Relaxed structures: amorphous Fe64P24Nb12

A learned potential made each cell by melting and quenching, and DFT then relaxed it at 0 K.

A cell of the glass, with its volume free (64 Fe, 12 Nb and 24 P atoms), relaxed in r2SCAN:
100
Lattice="10.7925 0 0 0 10.7925 0 0 0 10.7925" pbc="T T T"
P 2.308 0.562 0.012
Fe 9.411 2.658 0.039
Nb 8.357 5.35 0.027
Fe 0.018 7.124 0.066
Fe 7.511 1.184 0.479
Fe 1.88 5.541 0.569
P 5.501 9.308 0.646
Nb 4.014 3.925 0.726
Fe 1.531 2.816 0.811
Fe 6.522 3.391 0.775
Fe 0.286 0.637 1.016
Fe 9.788 9.371 0.961
Fe 6.988 7.492 1.098
Nb 4.783 0.975 1.159
Nb 4.146 6.99 1.215
Fe 10.361 4.918 1.445
Nb 1.659 8.747 1.527
P 10.354 2.787 2.144
Fe 6.283 5.426 2.244
Fe 2.499 0.353 2.331
Fe 8.236 3.498 2.331
Fe 6.969 9.934 2.324
Fe 9.205 0.77 2.49
Fe 4.314 9.345 2.55
P 8.611 5.81 2.637
P 6.926 1.505 2.806
Fe 1.397 4.328 2.815
P 2.154 6.566 2.8
Fe 3.084 2.503 3.124
Fe 5.504 3.271 3.085
Fe 3.702 4.927 3.096
P 5.677 7.609 3.081
Nb 10.566 7.246 3.174
P 9.198 9.415 3.205
Fe 0.526 10.078 3.411
Fe 0.743 1.846 3.693
Fe 7.826 7.726 3.676
Nb 4.847 0.648 4.055
P 2.709 9.632 4.061
Fe 8.909 2.271 4.336
Fe 10.227 4.352 4.345
Fe 7.543 4.671 4.375
Fe 7.724 10.734 4.596
Nb 3.711 7.355 4.652
Fe 5.795 9.147 4.674
P 5.137 5.004 4.789
Fe 1.265 5.89 4.812
P 1.812 3.494 5.121
Fe 10.205 0.26 5.198
Fe 2.285 0.799 5.205
Fe 6.513 2.386 5.335
Fe 4.08 3.075 5.338
Fe 9.68 8.763 5.348
Fe 6.339 6.825 5.417
P 7.563 8.674 5.95
Nb 9.057 6.348 6.105
Nb 1.405 8.96 6.09
Fe 0.053 2.292 6.224
Fe 4.007 9.745 6.179
Fe 8.667 3.656 6.328
P 4.297 1.155 6.489
P 8.41 1.345 6.484
Fe 6.364 0.116 6.62
Fe 6.472 4.624 6.614
P 2.413 6.525 6.712
P 1.055 0.438 7.199
Nb 0.631 4.617 7.202
Fe 4.72 6.508 7.185
Fe 2.421 2.35 7.321
Fe 5.743 8.629 7.296
Fe 3.53 4.397 7.37
P 10.198 8.447 7.527
Fe 5.468 2.545 7.719
Fe 9.755 10.752 7.726
Fe 3.032 0.034 8.187
Fe 3.37 8.328 8.186
P 9 4.709 8.304
Fe 7.089 6.468 8.28
Fe 7.976 8.882 8.277
Fe 9.516 2.485 8.408
Fe 1.066 7.163 8.43
P 5.406 4.793 8.596
Fe 7.555 0.962 8.716
Fe 9.597 6.713 8.696
Fe 0.868 1.77 9.229
Fe 7.231 3.569 9.154
Fe 5.466 10.407 9.162
P 2.195 3.896 9.374
Fe 3.582 5.865 9.476
Nb 0.825 9.652 9.461
Fe 3.538 1.963 9.568
Fe 5.467 7.837 9.636
P 5.777 1.981 9.901
Fe 0.081 4.565 9.86
P 9.507 0.358 10.004
P 2.35 7.639 10.222
P 8.644 7.795 10.354
Fe 3.544 9.566 10.531
Fe 5.858 5.578 10.558
Fe 7.562 9.72 10.58

A cell of the glass, with its volume free (64 Fe, 12 Nb and 24 P atoms), relaxed in r2SCAN:
100
Lattice="10.7553 0 0 0 10.7553 0 0 0 10.7553" pbc="T T T"
Fe 9.485 1.368 0.098
P 9.789 9.688 0.052
Fe 8.759 3.949 0.263
P 7.051 0.905 0.424
P 9.814 5.808 0.785
Fe 4.586 4.569 0.884
Fe 2.168 1.273 0.958
P 3.936 10.739 0.962
Fe 7.377 5.917 1.101
Nb 0.445 3.433 1.243
Fe 3.072 6.97 1.446
P 6.753 8.39 1.41
Fe 8.221 10.141 1.637
Nb 6.719 3.061 1.669
Fe 2.064 9.246 1.674
Fe 4.08 2.299 2.108
Fe 0.715 6.329 2.135
P 5.305 6.305 2.085
Fe 8.97 7.573 2.068
Fe 4.6 8.867 2.055
P 9.066 2.376 2.158
Fe 5.849 0.282 2.309
Nb 0.013 0.362 2.4
Fe 2.619 4.395 2.443
Fe 9.059 4.759 2.744
P 0.241 8.45 2.78
P 1.769 2.25 3.005
Fe 3.122 0.2 3.214
Fe 5.045 4.313 3.365
P 2.308 6.509 3.722
Fe 7.866 0.725 3.791
P 5.751 2.037 3.847
Fe 6.946 5.73 3.85
Fe 4.449 7.051 3.907
Nb 6.91 8.664 3.872
Fe 10.287 2.618 3.973
Fe 9.389 9.253 4.059
Fe 0.581 4.855 4.161
Fe 7.551 3.264 4.274
Fe 9.11 6.629 4.292
P 3.99 9.127 4.265
Fe 1.51 9.585 4.343
Fe 3.632 2.332 4.532
Fe 5.381 0.045 4.828
P 10.028 0.409 4.854
Fe 3.282 4.904 4.852
Fe 0.554 7.349 4.896
Fe 1.391 1.29 5.065
P 9.18 4.412 5.136
P 5.283 6.082 5.609
Fe 5.602 3.862 5.769
Fe 9.05 2.023 6.015
P 9.415 8.109 5.996
Fe 5.425 8.493 6.009
P 2.333 3.267 6.124
Nb 2.883 7.531 6.13
Fe 6.507 1.713 6.206
Fe 3.035 10.246 6.225
Fe 7.35 7.051 6.349
Fe 0.111 3.457 6.378
Fe 0.341 9.828 6.37
Nb 7.867 10.095 6.412
Fe 1.43 5.428 6.522
Fe 9.626 5.832 6.82
Fe 3.993 1.772 6.879
Fe 3.815 4.755 7.139
P 5.194 10.464 7.093
Nb 7.691 4.048 7.321
Fe 1.518 1.397 7.467
Fe 0.407 7.517 7.532
Fe 5.249 6.487 7.824
P 8.228 1.472 7.95
Fe 8.964 8.271 8.203
Fe 1.795 9.269 8.232
Fe 4.176 8.749 8.342
Fe 6.555 8.732 8.38
Nb 10.29 0.129 8.505
Fe 5.152 3.153 8.472
Fe 1.993 3.707 8.456
Fe 6.123 0.888 8.635
Fe 2.635 6.69 8.598
P 0.573 5.533 8.726
P 7.293 6.548 8.713
Nb 9.999 3.248 8.759
Nb 3.436 0.414 9.168
P 4.046 5.024 9.421
Fe 9.181 5.788 9.396
Fe 7.995 10.409 9.52
Fe 7.435 2.582 9.722
P 1.088 1.832 9.803
Fe 6.431 4.707 9.932
P 2.827 8.41 10.245
Nb 0.432 7.62 10.333
Fe 8.122 8.028 10.444
Fe 3.038 3.133 10.524
Nb 5.181 7.185 10.453
Fe 1.165 10.263 10.469
Fe 5.792 9.838 10.591
Fe 5.034 1.829 10.722
Fe 2.062 5.387 10.738

A cell of the glass, with its volume free (64 Fe, 12 Nb and 24 P atoms), relaxed in r2SCAN:
100
Lattice="10.7574 0 0 0 10.7574 0 0 0 10.7574" pbc="T T T"
Fe 10.359 3.486 0.113
Fe 2.957 0.716 0.205
Fe 8.913 5.401 0.194
Fe 5.768 1.128 0.265
Fe 9.967 9.972 0.265
Fe 7.716 2.774 0.419
P 4.629 9.996 0.624
P 2.105 6.801 0.722
Fe 4.203 7.737 0.653
Fe 7.538 10.31 0.945
Nb 7.322 7.482 0.988
Fe 1.379 2.604 1.533
Fe 2.871 4.542 1.518
Nb 9.5 1.349 1.748
Fe 5.57 3.558 1.81
Fe 0.54 5.439 1.755
Fe 0.734 8.202 1.812
Fe 1.11 0.002 1.909
P 7.346 5.06 1.971
P 9.599 6.939 2.001
P 6.89 1.555 2.106
Fe 5.267 5.924 2.254
Fe 3.179 9.655 2.295
Nb 3.633 1.931 2.38
P 10.308 3.542 2.523
Fe 9.447 9.212 2.479
Fe 5.535 10.6 2.718
Fe 5.261 8.187 2.814
Nb 2.803 6.774 3.14
P 7.288 9.134 3.062
Fe 7.929 3.177 3.202
Fe 9.244 5.23 3.483
P 3.929 4.517 3.592
Fe 1.543 3.928 3.687
P 10.308 0.059 3.822
Fe 1.307 9.19 3.822
Fe 7.917 0.505 3.94
Fe 7.376 6.947 3.916
Fe 1.64 1.253 3.978
Fe 5.77 1.882 4.112
Fe 0.417 6.503 4.191
Fe 6.234 4.486 4.269
P 3.75 8.812 4.414
Fe 3.809 0.25 4.488
Nb 9.931 2.345 4.779
Fe 3.653 2.722 4.972
Fe 8.849 8.999 5.098
P 8.419 4.301 5.313
Nb 4.924 6.696 5.254
Nb 6.085 9.657 5.29
Fe 2.182 7.816 5.602
Fe 7.209 2.434 5.885
Fe 0.035 4.599 5.92
Nb 2.649 5.079 5.894
P 0.071 7.977 5.865
Fe 1.418 2.602 6.075
Fe 9.17 6.308 6.085
Nb 0.641 10.455 6.051
Fe 8.62 0.433 6.285
P 5.218 3.841 6.312
P 7.243 7.506 6.251
P 2.941 1.044 6.361
Fe 5.232 1.398 6.611
Fe 3.573 9.658 6.737
Fe 7.009 5.276 6.854
P 10.403 1.639 7.263
Fe 8.914 3.318 7.316
P 3.386 7.358 7.297
Fe 0.874 6.395 7.481
Fe 7.697 9.334 7.582
Fe 3.471 3.015 7.688
Fe 5.526 7.903 7.69
Fe 9.637 8.041 7.733
P 5.633 10.224 7.777
Fe 4.841 5.506 7.968
Fe 1.462 8.755 8.042
Fe 0.729 3.609 8.143
P 2.527 4.943 8.425
Nb 1.718 0.745 8.515
Fe 9.661 5.38 8.512
Fe 6.004 3.22 8.56
Fe 10.025 10.281 8.585
Fe 7.717 6.875 8.811
Nb 7.406 0.96 8.897
Fe 4.363 1.071 8.98
Fe 3.728 9.373 9.169
P 8.279 3.731 9.334
Fe 9.728 1.82 9.364
Fe 2.713 7.085 9.388
P 5.534 6.895 9.837
P 8.394 9.012 9.752
Fe 6.148 9.206 9.827
Fe 2.282 2.98 10.059
Fe 1.085 5.178 10.133
Nb 10.528 7.47 10.128
Fe 4.03 5.056 10.226
Fe 6.494 4.917 10.443
Fe 1.586 9.444 10.519
P 4.483 2.87 10.627
P 0.614 1.135 10.726

A cell of the glass, with its volume free (64 Fe, 12 Nb and 24 P atoms), relaxed in r2SCAN:
100
Lattice="10.7743 0 0 0 10.7743 0 0 0 10.7743" pbc="T T T"
Fe 9.519 6.315 0.055
P 6.068 7.97 0.084
Fe 3.663 8.77 0.121
Fe 9.889 9.1 0.122
Fe 9.21 1.218 0.288
Fe 6.715 5.849 0.269
Fe 2.937 0.753 0.418
Fe 7.711 3.182 0.372
P 1.788 4.107 0.729
Fe 1.931 6.608 0.873
P 6.955 0.9 1.045
Fe 0.822 2.078 1.199
Fe 8.182 7.903 1.342
Fe 4.596 6.729 1.365
Fe 1.403 9.034 1.569
P 10.605 10.722 1.589
Nb 5.558 4.075 1.672
Fe 5.953 9.444 1.728
Fe 0.099 5.01 1.833
P 10.527 7.341 1.752
Fe 5.009 1.462 2.024
Fe 8.277 4.959 1.985
P 9.743 3.088 2.118
Fe 8.395 10.397 2.196
Fe 3.682 10.13 2.336
P 2.872 1.832 2.426
Fe 2.918 5.081 2.429
P 2.926 7.748 2.599
Fe 7.645 2.396 2.666
Fe 6.656 6.696 2.737
Fe 1.463 0.247 3.108
Fe 10.197 9.122 3.268
P 4.825 5.706 3.498
Fe 9.022 6.7 3.526
P 7.42 8.754 3.46
Fe 6.267 0.081 3.668
Nb 1.311 3.227 3.743
Fe 3.97 3.395 3.714
Nb 9.885 1.18 3.769
Nb 0.979 6.498 3.833
P 5.876 2.355 4.098
Nb 4.863 8.32 4.074
Fe 9.519 4.136 4.201
Fe 1.982 9.047 4.288
Nb 3.731 0.809 4.668
Nb 6.76 4.733 4.773
Fe 7.968 2.233 5.102
Fe 7.347 7.3 5.243
P 1.267 1.103 5.31
P 10.384 8.052 5.266
Nb 3.36 5.355 5.414
Nb 8.098 10.017 5.512
P 0.892 4.702 5.722
Fe 9.513 5.997 5.81
P 3.152 7.847 5.857
Fe 10.689 10.168 5.861
Fe 5.997 0.955 5.95
Fe 4.613 3.014 6.001
Fe 10.069 1.857 6.433
Fe 2.26 2.858 6.45
P 8.728 4.011 6.481
Fe 2.407 10.041 6.476
Fe 5.23 7.145 6.612
Fe 4.775 9.762 6.685
P 5.21 4.912 7.125
P 7.874 1.298 7.179
Fe 6.698 3.201 7.2
Nb 1.161 6.769 7.165
Fe 9.256 8.063 7.199
P 7 8.377 7.231
Fe 7.328 5.838 7.503
Fe 1.264 0.964 7.749
Fe 0.43 3.733 7.914
Fe 0.659 9.286 7.998
Nb 4.309 1.494 8.118
Fe 3.054 4.461 8.05
Fe 3.33 8.146 8.05
Fe 6.714 10.434 8.068
Fe 9.638 5.547 8.276
Fe 8.801 2.929 8.647
Nb 9.365 10.706 8.551
Fe 5.377 8.856 8.938
Fe 2.931 10.338 8.993
Fe 5.219 6.402 9.124
P 10.303 7.553 9.09
Fe 7.874 7.66 9.335
P 10.732 1.901 9.37
Fe 5.981 4.023 9.371
P 2.933 6.526 9.45
Fe 6.913 1.57 9.485
Fe 2.232 2.682 9.631
P 8.113 4.911 9.686
Fe 1.045 5.352 9.661
Fe 1.501 8.264 9.933
Fe 0.869 10.771 10.233
Fe 5.171 0.01 10.522
P 4.568 2.512 10.518
Fe 7.541 9.888 10.459
Fe 10.139 3.828 10.58
Fe 3.758 4.746 10.603
